Monoclinic Sr2SnPbSi from first principles

This crystal was built from Sr2SnGe2 (Cmmm; itself a constructed crystal) by replacing 50% of the Ge by Si in an ordered pattern, then replacing Ge by Pb.

Method
Structure relaxed by r2SCAN in our DFT code. Also run on that structure: RPA@r2SCAN (VASP). Relaxed separately: the hybrid HSE06 (our DFT code) and PBEsol (our DFT code).

Computing times, on virtual CPUs of a shared AMD EPYC server
Method | k-points | One run
r2SCAN (our DFT code) | 10×8×5 | 2.1 min on 1 CPU
PBEsol (our DFT code) | 10×8×5 | 76 s on 1 CPU
r2SCAN+SOC (our DFT code) | 10×8×5 | 2.8 min on 2 CPUs
HSE06 (our DFT code) | 8×7×4 | 94 s on 4 CPUs
RPA@r2SCAN (VASP) | n/a | not given
One run is the wall time to compute the 5-atom cell from scratch, at fixed geometry with those k-points, plus any analysis of its bands, orbitals and charges, which differs between methods. The RPA's time for a cell covers about twenty starts of its program, on the primitive cell and several k-meshes, which count as one run.

The relaxed crystal lies within 0.1 Å of the higher symmetry Amm2. In a test of crystals so near a higher symmetry, about one in twenty had stopped over 1 meV per atom short of its minimum. The RPA's numerical error is about 5 meV per atom in a crystal with a clear gap and 15 in one without, or at times three times that, so it doesn't resolve smaller differences. HSE06 tends to make a metal's bands too wide and its moments too large, so a GGA is often nearer to measurement. The density of states is a broadened average over interpolated bands, and can be 20% or more from the value at the Fermi level itself.

Structure
{"space_group": "Pm (No. 6)", "abc_angstrom": [4.192, 4.747, 8.11], "angles": [90, 104.57, 90], "sites": [["Si", "1b", 0.6859, 0.5, 0.3707], ["Pb", "1b", 0.2915, 0.5, 0.5877], ["Sr", "1a", 0.878, 0, 0.7618], ["Sr", "1a", 0.1281, 0, 0.2528], ["Sn", "1b", 0.5166, 0.5, 0.027]]}

Properties
Property | Method and value
Formation energy (eV/atom) | r2SCAN gives −0.485, HSE06 gives −0.406, PBEsol gives −0.435, RPA@r2SCAN gives −0.399
Volume per atom (Å³) | r2SCAN gives 31.24, HSE06 gives 31.41, PBEsol gives 30.05
Bulk modulus (GPa) | HSE06 gives 33, PBEsol gives 37
Density of states at E_F (states/eV per atom) | r2SCAN gives 0.35, HSE06 gives 0.29, PBEsol gives 0.41
Shear modulus (GPa) | HSE06 gives 14, PBEsol gives 17
Debye temperature from elasticity (K) | HSE06 gives 168, PBEsol gives 180

It has no band gap in r2SCAN. It has none in HSE06 either.

Stability
At 0 K, r2SCAN finds no imaginary vibration at the zone centre.